Relaxed point defects in AsP3B4 (P-43m)

Each is one defect in a periodic cell, named by the atoms that it adds and removes. Nearby atoms may have rearranged, and its site needn't be the most stable one. Unless it was free, the lattice is the bulk crystal's, which may come from another functional.

One interstitial As atom (As10B36P27, charge -1), loosely relaxed in r2SCAN+rVV10:
73
Lattice="0 -4.5909 -9.1817 -9.1817 0 4.5909 -4.5909 9.1817 0" pbc="T T T"
B -3.502 1.252 -8.022
B -5.794 3.452 -7.996
P -4.571 -2.293 -6.93
P -6.881 0.003 -6.883
P -2.405 0.094 -6.93
P -4.63 2.339 -6.892
P -7.006 4.526 -6.903
P -1.019 -1.94 -6.56
B -5.709 -3.413 -5.824
B -7.998 -1.193 -5.77
B -3.455 -1.162 -5.777
B -5.779 1.192 -5.77
B -8.035 3.354 -5.752
B -3.416 3.422 -5.799
B -6.129 5.647 -5.676
P -6.78 -2.297 -4.673
As -4.613 4.654 -4.656
As -9.172 -4.562 -4.586
As -9.182 -0.048 -4.556
As -4.587 0.024 -4.6
P -11.484 2.284 -4.598
P -6.885 2.293 -4.582
As -9.18 4.569 -4.592
P -2.439 -2.325 -4.495
B -7.722 -3.559 -3.621
B -10.622 -1.088 -3.562
B -5.728 -1.175 -3.423
B -1.192 -1.206 -3.43
B -7.973 1.133 -3.398
B -3.402 1.19 -3.431
B -10.289 3.319 -3.432
B -5.766 3.428 -3.439
B -8.089 5.744 -3.335
P -2.284 -0.002 -2.308
P -6.76 0.061 -2.297
P -9.134 2.249 -2.306
P -4.582 2.341 -2.336
P -11.36 4.487 -2.335
P -6.891 4.586 -2.297
P -9.202 6.88 -2.257
P -4.593 6.886 -2.297
As -8.259 -2.635 -1.999
B -3.417 -1.171 -1.178
B -10.363 1.172 -1.214
B -5.706 1.234 -1.202
B -1.171 1.19 -1.199
B -7.989 3.394 -1.183
B -3.448 3.431 -1.238
B -5.784 5.772 -1.187
B -10.338 5.754 -1.142
B -7.649 -1.008 -1.035
As -9.169 -0.045 -0.054
P -2.367 2.294 -0.099
As -4.595 0.003 -0.002
P -11.465 2.303 -0.024
P -6.87 2.288 -0.009
As -9.146 4.578 0.004
As -4.606 4.604 -0.017
P -6.886 6.902 0
P -11.355 6.915 0.117
B -3.432 1.177 1.129
B -8.004 1.164 1.158
B -10.351 3.412 1.165
B -5.773 3.415 1.163
B -12.599 5.792 1.17
B -7.997 5.769 1.186
B -10.286 8.002 1.268
P -6.872 0.006 2.298
P -9.163 2.292 2.28
P -11.478 4.588 2.28
P -9.171 6.851 2.345
B -10.364 5.728 3.42
B -12.603 8.007 3.409

One interstitial As atom (As10B36P27, charge -3), relaxed in r2SCAN+rVV10:
73
Lattice="0 -4.5909 -9.1817 -9.1817 0 4.5909 -4.5909 9.1817 0" pbc="T T T"
B -3.446 1.169 -8.008
B -5.716 3.424 -7.961
P -4.586 -2.292 -6.908
P -2.323 0.003 -6.894
P -4.661 2.215 -6.854
P -6.871 4.599 -6.881
B -5.812 -3.432 -5.887
B -3.421 -1.196 -5.767
B -5.83 1.117 -5.765
B -8.024 3.426 -5.755
B -5.711 5.782 -5.83
B -3.551 3.155 -5.652
P -7.104 -2.242 -5.067
As -9.117 -4.56 -4.568
P -2.225 -2.301 -4.628
As -9.174 0.008 -4.628
As -4.605 -0.049 -4.556
P -2.339 2.211 -4.568
P -11.476 2.272 -4.605
P -6.893 2.279 -4.587
As -4.6 4.558 -4.604
As -9.241 4.649 -4.532
B -8.107 -3.087 -3.678
B -1.15 -1.175 -3.408
B -10.398 -1.131 -3.436
B -7.944 1.106 -3.406
B -3.4 1.103 -3.366
B -10.335 3.287 -3.388
B -5.77 3.395 -3.407
B -7.889 5.8 -3.434
B -5.501 -1.091 -3.1
As -6.261 -2.967 -2.912
P -9.19 -2.219 -2.37
P -4.108 -2.078 -2.256
P -2.197 0.052 -2.258
P -9.14 2.212 -2.307
P -4.575 2.274 -2.299
P -6.865 4.584 -2.297
P -4.601 6.882 -2.27
P -6.806 0.002 -2.222
P -11.47 4.078 -2.039
B -8 -1.184 -1.183
B -10.374 1.139 -1.18
B -1.114 1.223 -1.206
B -8.014 3.408 -1.2
B -3.406 3.401 -1.197
B -5.767 5.773 -1.157
B -3.154 -1.047 -1.061
B -5.748 1.208 -1.134
B -10.682 5.49 -1.055
As -9.171 -0.013 -0.014
As -4.546 -0.008 0.01
P -6.882 2.316 0.005
P -2.274 2.299 -0.02
As -9.206 4.609 -0.045
As -4.582 4.58 -0.015
P -11.55 6.811 0.013
P -6.804 6.929 0.054
B -8.017 1.18 1.144
B -10.42 3.399 1.092
B -7.998 5.819 1.118
B -10.37 7.944 1.117
B -3.4 1.189 1.176
B -5.781 3.433 1.169
B -12.649 5.748 1.21
P -6.879 -0.039 2.226
P -9.229 2.328 2.2
P -6.924 4.643 2.223
P -11.476 4.575 2.27
P -9.18 6.896 2.281
B -8.141 3.528 3.157
B -10.372 5.764 3.391
B -12.576 8.005 3.415

One interstitial As atom (As10B36P27, charge +2, atomic moments summing to 0.5 μB), loosely relaxed in r2SCAN+rVV10:
73
Lattice="0 -4.5909 -9.1817 -9.1817 0 4.5909 -4.5909 9.1817 0" pbc="T T T"
As -0.01 -4.575 -9.168
B -3.496 1.244 -8.02
B -5.791 3.441 -7.981
P -4.572 -2.29 -6.926
P -1.061 -2.25 -6.851
P -6.883 -0.002 -6.873
P -2.428 0.11 -6.894
P -4.636 2.332 -6.879
P -7.018 4.506 -6.886
B -5.687 -3.429 -5.839
B -7.986 -1.21 -5.763
B -3.452 -1.155 -5.761
B -5.775 1.187 -5.762
B -3.409 3.422 -5.794
B -8.043 3.343 -5.74
B -6.07 5.624 -5.626
P -6.754 -2.315 -4.691
As -9.18 -0.04 -4.563
As -4.597 0.027 -4.585
P -11.486 2.284 -4.59
P -6.893 2.282 -4.581
As -9.186 4.562 -4.588
As -4.599 4.626 -4.622
P -2.432 -2.293 -4.487
B -7.679 -3.626 -3.617
B -10.659 -1.026 -3.568
B -5.722 -1.175 -3.408
B -1.186 -1.201 -3.414
B -7.971 1.136 -3.387
B -3.399 1.192 -3.42
B -10.288 3.32 -3.422
B -5.772 3.431 -3.439
B -8.074 5.743 -3.353
As -8.182 -2.313 -2.292
P -2.297 0.007 -2.295
P -6.754 0.09 -2.271
P -9.137 2.25 -2.295
P -4.587 2.34 -2.333
P -11.349 4.475 -2.306
P -6.896 4.593 -2.291
P -9.194 6.884 -2.257
P -4.6 6.889 -2.29
B -3.409 -1.173 -1.17
B -10.359 1.171 -1.208
B -1.169 1.202 -1.183
B -5.694 1.253 -1.183
B -7.985 3.398 -1.179
B -3.464 3.451 -1.245
B -5.785 5.78 -1.181
B -10.328 5.75 -1.143
B -7.678 -0.983 -0.972
P -2.411 2.3 -0.115
As -9.198 -0.022 -0.018
As -4.603 -0.002 -0.001
P -11.472 2.303 -0.011
P -6.874 2.299 -0.001
As -9.153 4.577 0.011
As -4.624 4.609 -0.016
P -6.895 6.898 0.01
P -11.362 6.897 0.119
B -3.433 1.169 1.139
B -7.995 1.167 1.166
B -10.346 3.412 1.17
B -5.765 3.419 1.177
B -12.596 5.794 1.173
B -7.992 5.761 1.191
B -10.289 7.992 1.256
P -6.877 -0.003 2.295
P -9.175 2.291 2.286
P -11.483 4.591 2.279
P -9.176 6.845 2.34
B -10.363 5.731 3.423
B -12.595 8.005 3.412

One interstitial B atom (As9B37P27, charge +2, atomic moments summing to 0.6 μB), loosely relaxed in r2SCAN+rVV10:
73
Lattice="0 -4.5909 -9.1817 -9.1817 0 4.5909 -4.5909 9.1817 0" pbc="T T T"
B -3.409 1.161 -8.017
B -5.749 3.411 -8.001
P -4.568 -2.306 -6.914
P -2.294 -0.005 -6.891
P -4.577 2.278 -6.895
P -6.875 4.585 -6.897
B -5.733 -3.449 -5.817
B -3.405 -1.202 -5.779
B -8.031 -1.15 -5.788
B -5.77 1.159 -5.768
B -7.988 3.393 -5.79
B -5.766 5.754 -5.777
B -3.44 3.393 -5.742
P -6.856 -2.316 -4.706
P -2.274 -2.303 -4.604
As -9.187 0.001 -4.586
As -4.579 -0.03 -4.606
P -11.468 2.268 -4.61
P -6.876 2.285 -4.597
P -2.294 2.273 -4.598
As -9.16 4.567 -4.614
As -4.591 4.595 -4.587
B -10.326 3.363 -3.452
B -7.992 -3.383 -3.386
B -10.366 -1.183 -3.422
B -5.801 -1.202 -3.39
B -1.173 -1.189 -3.415
B -3.424 1.149 -3.407
B -8.002 1.17 -3.429
B -5.756 3.395 -3.425
B -7.963 5.727 -3.45
B -6.436 -2.758 -2.756
P -9.205 -2.273 -2.275
P -6.907 0.022 -2.276
P -2.279 -0.009 -2.299
P -9.165 2.273 -2.301
P -4.582 2.286 -2.301
P -11.445 4.474 -2.315
P -6.86 4.57 -2.304
P -9.065 6.856 -2.322
P -4.585 6.882 -2.296
B -8.026 -1.16 -1.162
B -3.403 -1.157 -1.156
B -10.361 1.168 -1.189
B -5.764 1.18 -1.183
B -1.158 1.184 -1.178
B -7.997 3.402 -1.202
B -3.407 3.402 -1.187
B -10.394 5.788 -1.199
B -5.759 5.757 -1.188
As -9.193 0.01 0.011
As -4.598 0.002 -0.001
P -6.882 2.293 -0.005
P -2.287 2.289 -0.007
As -9.17 4.575 -0.029
As -4.582 4.58 -0.01
P -11.499 6.905 0.021
P -6.868 6.878 -0.008
B -8.012 5.772 1.15
B -8 1.174 1.168
B -3.401 1.162 1.159
B -10.365 3.415 1.161
B -5.761 3.402 1.164
B -12.597 5.757 1.18
B -10.35 7.995 1.171
P -6.88 -0.013 2.274
P -9.17 2.291 2.281
P -11.472 4.583 2.289
P -6.882 4.582 2.272
P -9.175 6.876 2.284
B -10.352 5.753 3.395
B -12.573 7.992 3.402
As -13.74 9.169 4.578

P in place of one B atom (As9B35P28, charge +2), loosely relaxed in r2SCAN+rVV10:
72
Lattice="0 -4.5909 -9.1817 -9.1817 0 4.5909 -4.5909 9.1817 0" pbc="T T T"
B -3.423 1.175 -8.012
B -5.797 3.386 -7.984
P -4.573 -2.289 -6.903
P -2.305 0.017 -6.882
P -4.586 2.287 -6.888
P -6.897 4.594 -6.885
B -5.739 -3.428 -5.796
B -3.414 -1.176 -5.771
B -8.018 -1.148 -5.794
B -5.772 1.181 -5.771
B -8.008 3.41 -5.768
B -3.43 3.388 -5.743
B -5.794 5.752 -5.744
P -6.777 -2.189 -4.696
P -2.308 -2.29 -4.577
As -9.177 0.014 -4.589
As -4.578 0.017 -4.6
P -11.474 2.285 -4.588
P -6.882 2.299 -4.591
P -2.288 2.284 -4.576
As -9.168 4.593 -4.588
As -4.59 4.588 -4.58
P -8.015 -3.425 -3.426
B -10.383 -1.152 -3.431
B -5.745 -1.157 -3.401
B -1.179 -1.18 -3.414
B -7.998 1.175 -3.419
B -3.423 1.179 -3.412
B -10.331 3.386 -3.428
B -5.771 3.409 -3.412
B -8.007 5.763 -3.408
P -6.881 0.01 -2.295
P -2.31 -0.004 -2.307
P -9.16 2.282 -2.289
P -4.59 2.297 -2.293
P -6.883 4.589 -2.294
P -9.17 6.884 -2.294
P -4.592 6.869 -2.31
P -9.283 -2.189 -2.19
P -11.369 4.485 -2.189
B -7.991 -1.155 -1.155
B -3.42 -1.176 -1.174
B -10.358 1.178 -1.179
B -5.766 1.178 -1.177
B -1.204 1.2 -1.206
B -7.999 3.412 -1.177
B -3.418 3.416 -1.181
B -10.337 5.779 -1.154
B -5.769 5.762 -1.179
As -4.704 9.067 -0.115
As -9.186 0.014 0.015
As -4.592 0 -0.001
P -6.88 2.296 -0.001
P -2.304 2.299 -0.001
As -9.166 4.581 0.015
As -4.59 4.59 -0.004
P -11.476 6.883 0.011
P -6.9 6.871 -0.005
B -8 1.181 1.174
B -3.414 1.172 1.166
B -10.361 3.413 1.181
B -5.766 3.413 1.171
B -12.593 5.757 1.174
B -8.013 5.769 1.179
B -10.355 8.002 1.176
P -6.882 0.002 2.284
P -9.173 2.297 2.287
P -11.475 4.588 2.299
P -6.877 4.605 2.281
P -9.181 6.887 2.298
B -10.36 5.767 3.408
B -12.575 7.977 3.385

As in place of one B atom (As10B35P27, charge +2), loosely relaxed in r2SCAN+rVV10:
72
Lattice="0 -4.5909 -9.1817 -9.1817 0 4.5909 -4.5909 9.1817 0" pbc="T T T"
B -3.428 1.179 -8.012
B -5.808 3.379 -7.987
P -4.563 -2.288 -6.911
P -2.312 0.027 -6.882
P -4.588 2.29 -6.89
P -6.899 4.596 -6.886
B -5.727 -3.424 -5.807
B -3.415 -1.173 -5.77
B -8.012 -1.136 -5.803
B -5.772 1.185 -5.773
B -8.009 3.411 -5.768
B -3.426 3.377 -5.734
B -5.805 5.757 -5.734
P -6.741 -2.155 -4.733
P -2.316 -2.29 -4.569
As -9.174 0.013 -4.587
As -4.574 0.026 -4.601
P -11.475 2.285 -4.586
P -6.881 2.3 -4.592
P -2.288 2.279 -4.568
As -9.169 4.594 -4.586
As -4.589 4.587 -4.583
As -8.021 -3.43 -3.43
B -1.181 -1.18 -3.411
B -10.393 -1.14 -3.426
B -5.736 -1.15 -3.405
B -7.992 1.172 -3.419
B -3.425 1.18 -3.413
B -10.32 3.375 -3.423
B -5.77 3.411 -3.414
B -8.011 5.762 -3.403
P -6.88 0.008 -2.296
P -2.319 -0.003 -2.312
P -9.15 2.275 -2.289
P -4.591 2.298 -2.293
P -6.884 4.588 -2.294
P -9.173 6.881 -2.293
P -4.59 6.859 -2.318
P -9.322 -2.154 -2.154
P -11.334 4.448 -2.155
B -3.423 -1.178 -1.175
B -10.357 1.18 -1.176
B -5.765 1.177 -1.177
B -1.212 1.198 -1.215
B -7.996 3.411 -1.175
B -3.417 3.415 -1.181
B -5.77 5.761 -1.181
B -7.996 -1.147 -1.146
B -10.33 5.773 -1.144
As -4.741 9.03 -0.154
As -9.186 0.02 0.024
As -4.593 -0.001 -0.002
P -6.878 2.297 0.001
P -2.301 2.299 -0.002
As -9.16 4.578 0.024
As -4.589 4.591 -0.007
P -11.478 6.881 0.011
P -6.908 6.865 -0.005
B -7.999 1.185 1.179
B -3.411 1.173 1.161
B -10.359 3.411 1.184
B -5.763 3.415 1.169
B -12.592 5.75 1.17
B -8.014 5.768 1.18
B -10.356 8.001 1.176
P -6.881 0.004 2.285
P -9.17 2.298 2.29
P -11.473 4.587 2.299
P -6.876 4.612 2.274
P -9.182 6.887 2.299
B -10.359 5.766 3.411
B -12.577 7.966 3.374

As in place of one B atom (As10B35P27, charge +1, atomic moments summing to 0.4 μB), loosely relaxed in r2SCAN+rVV10:
72
Lattice="0 -4.5909 -9.1817 -9.1817 0 4.5909 -4.5909 9.1817 0" pbc="T T T"
B -3.434 1.187 -8.01
B -5.807 3.384 -7.993
P -4.565 -2.292 -6.912
P -2.319 0.026 -6.886
P -4.594 2.298 -6.889
P -6.893 4.597 -6.888
B -5.727 -3.427 -5.812
B -3.419 -1.176 -5.77
B -8.009 -1.135 -5.802
B -5.771 1.18 -5.773
B -8.008 3.413 -5.769
B -3.42 3.37 -5.735
B -5.816 5.76 -5.726
P -6.725 -2.148 -4.757
P -2.32 -2.293 -4.565
As -9.174 0.009 -4.587
As -4.573 0.022 -4.596
P -11.474 2.287 -4.592
P -6.88 2.298 -4.594
P -2.288 2.277 -4.568
As -9.17 4.591 -4.588
As -4.588 4.585 -4.595
As -8.022 -3.42 -3.407
B -5.734 -1.156 -3.409
B -1.179 -1.18 -3.411
B -10.407 -1.13 -3.427
B -7.986 1.164 -3.417
B -3.419 1.176 -3.41
B -10.313 3.365 -3.428
B -5.768 3.411 -3.417
B -8.016 5.763 -3.398
P -6.876 -0.005 -2.297
P -2.316 -0.003 -2.309
P -9.148 2.27 -2.295
P -4.59 2.296 -2.294
P -6.881 4.588 -2.294
P -9.182 6.88 -2.289
P -4.585 6.861 -2.318
P -9.376 -2.104 -2.112
P -11.304 4.41 -2.14
B -3.424 -1.18 -1.178
B -10.358 1.177 -1.179
B -5.767 1.174 -1.181
B -1.207 1.194 -1.217
B -8 3.411 -1.178
B -3.416 3.414 -1.183
B -5.769 5.762 -1.181
B -8.002 -1.14 -1.14
B -10.329 5.765 -1.144
As -4.734 9.034 -0.152
As -9.183 0.026 0.029
As -4.593 -0.002 -0.004
P -6.877 2.298 -0.003
P -2.294 2.299 -0.008
As -9.158 4.583 0.025
As -4.589 4.59 -0.005
P -11.479 6.88 0.001
P -6.908 6.869 -0.004
B -7.999 1.194 1.185
B -3.406 1.174 1.157
B -10.358 3.411 1.179
B -5.766 3.414 1.17
B -12.594 5.748 1.165
B -8.01 5.773 1.179
B -10.361 8 1.172
P -6.88 0.001 2.285
P -9.17 2.306 2.296
P -11.472 4.585 2.295
P -6.878 4.615 2.276
P -9.183 6.89 2.296
B -10.359 5.764 3.409
B -12.578 7.967 3.375

B in place of one As atom (As19B81P60, charge -2), relaxed in r2SCAN+rVV10:
160
Lattice="4.5909 9.1817 9.1817 9.1817 -4.5909 9.1817 4.5909 9.1817 -9.1817" pbc="T T T"
B 5.771 8.003 -5.779
P 6.884 6.889 -4.595
As 4.59 9.181 -4.604
P 6.883 11.474 -4.601
B 5.768 5.769 -3.417
B 8.01 8 -3.414
B 5.767 10.356 -3.419
B 8.002 12.594 -3.418
P 6.884 4.59 -2.296
P 4.587 6.885 -2.297
P 9.189 6.88 -2.292
P 6.887 9.178 -2.298
P 9.183 11.475 -2.298
P 6.892 13.777 -2.295
B 5.763 3.413 -1.177
B 3.409 5.766 -1.177
B 8.007 5.762 -1.174
B 5.767 8.002 -1.177
B 10.381 7.979 -1.167
B 8.011 10.352 -1.176
B 8.005 14.961 -1.178
B 0.002 0 0.001
P 2.247 2.251 0.005
P 6.886 2.296 0
As 4.575 4.579 0.003
As 9.193 4.589 0.001
P 11.521 6.839 -0.006
P 6.884 6.881 0.001
As 4.59 9.181 0
As 9.192 9.167 -0.003
P 6.891 11.476 0
As 9.185 13.783 -0.001
B 1.041 1.042 1.042
B 12.731 3.547 1.044
B 5.766 1.177 1.177
B 3.388 3.391 1.168
B 8.008 3.415 1.177
B 5.76 5.762 1.177
B 10.37 5.769 1.181
B 8.007 8.001 1.178
B 12.591 7.992 1.179
B 5.77 10.359 1.178
B 10.358 10.355 1.178
B 8.011 12.599 1.175
B 10.362 14.964 1.179
P 13.777 6.841 2.249
P 2.25 0.005 2.25
P 4.579 2.292 2.293
P 9.193 2.298 2.293
P 6.884 4.589 2.297
P 11.523 4.584 2.25
P 4.586 6.884 2.298
P 9.184 6.88 2.295
P 6.887 9.178 2.297
P 11.478 9.176 2.294
P 9.182 11.476 2.296
P 6.892 13.781 2.292
P 11.474 13.779 2.294
P 9.177 16.113 2.251
B 3.392 1.165 3.393
B 8.013 1.177 3.416
B 5.761 3.413 3.416
B 10.382 3.425 3.393
B 3.408 5.762 3.415
B 8.003 5.77 3.419
B 12.593 5.771 3.402
B 5.764 8.005 3.419
B 10.353 8.005 3.419
B 14.937 7.981 3.392
B 8.004 10.359 3.418
B 12.594 10.356 3.414
B 10.359 12.599 3.414
B 12.601 14.949 3.418
B 8.017 14.972 3.392
As 4.581 0.001 4.581
As 9.18 -0.011 4.601
P 6.887 2.295 4.591
P 11.48 2.298 4.581
As 4.592 4.6 4.6
As 9.192 4.589 4.581
P 6.883 6.889 4.601
P 11.479 6.884 4.587
As 9.17 9.178 4.601
As 13.776 9.172 4.58
P 6.881 11.474 4.596
P 11.476 11.477 4.591
As 9.177 13.783 4.581
As 13.781 13.776 4.601
B 8.017 -1.2 5.789
B 5.768 1.17 5.766
B 10.361 1.179 5.764
B 8.006 3.421 5.766
B 12.597 3.418 5.764
B 5.757 5.79 5.79
B 10.354 5.774 5.768
B 7.982 8.016 5.79
B 12.596 8.005 5.765
B 5.769 10.36 5.781
B 10.355 10.361 5.768
B 14.949 10.354 5.764
B 8.005 12.6 5.763
B 12.598 12.595 5.768
B 14.972 14.938 5.791
P 9.175 -2.342 6.931
P 6.889 -0.012 6.889
P 11.471 -0.004 6.887
P 9.18 2.296 6.885
P 6.884 4.602 6.889
P 11.475 4.594 6.885
P 4.597 6.931 6.932
P 9.174 6.893 6.89
P 13.775 6.887 6.884
P 6.841 9.176 6.931
P 11.479 9.184 6.885
P 9.174 11.475 6.888
P 13.778 11.479 6.887
P 16.111 13.777 6.932
B 10.358 -1.189 8.002
B 8.006 1.174 8.006
B 5.767 3.416 8.005
B 10.352 3.421 8.006
B 7.984 5.793 8.015
B 12.597 5.77 8.005
B 10.357 8.011 8.007
B 14.954 8.007 8.004
B 7.991 10.362 8.004
B 12.6 10.36 8.005
B 14.962 12.591 8.004
B 8.139 -3.549 8.139
B 5.634 8.139 8.14
As 9.179 -0.013 9.181
P 6.886 2.295 9.182
P 11.471 2.296 9.183
As 9.171 4.605 9.18
P 6.842 6.932 9.176
P 11.479 6.892 9.182
As 9.17 9.185 9.182
As 13.787 9.193 9.183
P 16.115 11.522 9.187
B 10.352 1.174 10.358
B 8.004 3.418 10.359
B 12.593 3.415 10.36
B 10.358 5.773 10.361
B 7.994 8.005 10.361
B 12.604 8.012 10.358
B 14.975 10.381 10.35
P 11.47 -0.009 11.473
P 9.18 2.297 11.477
P 11.475 4.594 11.479
P 9.177 6.892 11.476
P 13.775 6.888 11.479
P 11.479 9.183 11.479
B 10.358 3.414 12.6
B 12.599 5.767 12.601
B 10.361 8.002 12.6
B 14.955 8.009 12.596
P 11.48 2.298 13.777
As 13.77 4.588 13.785
P 11.48 6.883 13.783
B 12.593 3.41 14.964

B in place of one P atom (As20B81P59, charge -2), relaxed in r2SCAN+rVV10:
160
Lattice="4.5909 9.1817 9.1817 9.1817 -4.5909 9.1817 4.5909 9.1817 -9.1817" pbc="T T T"
B 5.768 8.017 -5.766
P 6.882 6.893 -4.594
P 6.852 11.487 -4.623
B 5.769 5.771 -3.413
B 8.007 8.005 -3.413
B 5.767 10.356 -3.427
B 7.99 12.587 -3.428
P 6.886 4.59 -2.296
P 4.586 6.89 -2.301
P 9.185 6.889 -2.291
P 6.881 9.184 -2.302
P 9.174 11.478 -2.302
B 5.765 3.415 -1.176
B 3.414 5.768 -1.177
B 8.007 5.765 -1.175
B 5.767 8.005 -1.179
B 10.372 7.994 -1.163
B 8.006 10.354 -1.177
B 8.003 14.948 -1.178
As 0.017 0.033 0.033
P 2.262 2.284 0.031
P 6.887 2.296 -0.001
As 4.582 4.586 0.004
As 9.189 4.594 0.004
P 6.884 6.885 -0.001
P 11.509 6.896 0.032
As 9.186 9.177 0.001
P 6.886 11.475 -0.002
P 11.478 11.47 0.002
As 9.183 13.772 -0.002
B 5.766 1.181 1.179
B 3.402 3.415 1.178
B 8.008 3.415 1.176
B 12.598 3.427 1.174
B 5.765 5.767 1.176
B 10.37 5.767 1.178
B 8.007 8.001 1.178
B 10.371 10.344 1.186
B 5.767 10.357 1.176
B 8.008 12.592 1.177
B 10.358 14.952 1.179
B 1.089 1.269 1.269
B 12.684 7.913 1.268
P 2.263 0.032 2.284
P 4.58 2.295 2.295
P 9.189 2.302 2.297
P 6.885 4.59 2.296
P 11.511 4.622 2.305
P 4.582 6.879 2.297
P 9.19 6.885 2.295
B 13.773 6.886 2.296
P 11.508 9.149 2.284
P 6.886 9.178 2.295
P 9.188 11.469 2.293
P 6.889 13.772 2.295
P 11.477 13.772 2.295
P 9.182 16.078 2.294
B 12.685 5.858 3.323
B 14.859 7.912 3.322
B 3.403 1.177 3.415
B 8.009 1.18 3.414
B 5.764 3.412 3.413
B 10.375 3.426 3.406
B 3.398 5.754 3.406
B 8.008 5.768 3.413
B 5.764 8.001 3.413
B 10.369 8.004 3.415
B 12.595 10.345 3.417
B 8.007 10.356 3.415
B 10.359 12.593 3.416
B 8.009 14.952 3.412
B 12.594 14.951 3.416
As 4.584 0.006 4.588
As 9.182 0.001 4.593
P 6.886 2.296 4.591
P 11.481 2.299 4.59
As 4.582 4.589 4.589
As 9.19 4.592 4.589
As 13.757 4.623 4.557
P 6.886 6.885 4.591
P 11.51 6.875 4.558
As 13.787 9.147 4.556
As 4.589 9.18 4.593
As 9.186 9.175 4.588
P 6.887 11.474 4.592
P 11.481 11.469 4.588
As 9.182 13.773 4.591
As 13.771 13.772 4.591
B 8.008 -1.178 5.772
B 5.768 1.175 5.77
B 10.363 1.179 5.769
B 8.01 3.415 5.767
B 12.606 3.425 5.756
B 5.763 5.767 5.768
B 10.373 5.777 5.755
B 8.005 8.007 5.77
B 12.596 8.007 5.755
B 14.939 10.347 5.756
B 5.765 10.36 5.772
B 10.357 10.359 5.769
B 8.005 12.598 5.769
B 12.594 12.593 5.767
B 14.949 14.948 5.771
P 9.181 -2.296 6.897
P 6.887 -0.002 6.892
P 11.472 -0.004 6.892
P 9.179 2.289 6.892
P 6.886 4.59 6.885
P 11.479 4.591 6.88
P 4.592 6.891 6.891
P 9.187 6.884 6.88
P 13.772 6.886 6.874
P 6.885 9.183 6.892
P 11.481 9.178 6.88
P 16.065 9.18 6.88
P 9.176 11.474 6.891
P 13.776 11.472 6.881
P 16.072 13.776 6.892
B 8.006 -3.418 8.019
B 10.357 -1.175 8.018
B 8.014 1.165 8.016
B 5.768 3.409 8.004
B 10.36 3.414 8.003
B 8.005 5.771 8.005
B 12.597 5.771 8.001
B 5.759 8.016 8.016
B 10.357 8.009 8.004
B 14.948 8.001 8
B 7.992 10.368 8.019
B 12.596 10.358 8.003
B 14.949 12.594 8.004
As 9.164 -0.034 9.215
P 11.47 2.289 9.184
As 9.18 4.59 9.181
As 13.768 4.589 9.18
P 6.884 6.893 9.183
P 11.476 6.887 9.18
As 9.177 9.185 9.183
As 13.777 9.182 9.18
P 16.074 11.483 9.184
B 10.356 1.165 10.356
B 8.007 3.411 10.36
B 12.593 3.412 10.357
B 10.356 5.771 10.36
B 7.993 8.02 10.367
B 12.597 8.007 10.357
B 14.953 10.362 10.358
P 11.442 -0.031 11.487
P 9.18 2.284 11.476
P 11.474 4.59 11.477
P 9.174 6.893 11.476
P 13.772 6.886 11.477
P 11.477 9.184 11.477
B 10.354 3.41 12.594
B 12.594 5.767 12.598
B 10.356 8.007 12.597
B 14.951 8.005 12.597
P 11.473 2.29 13.772
P 11.475 6.888 13.774
B 12.592 3.412 14.95
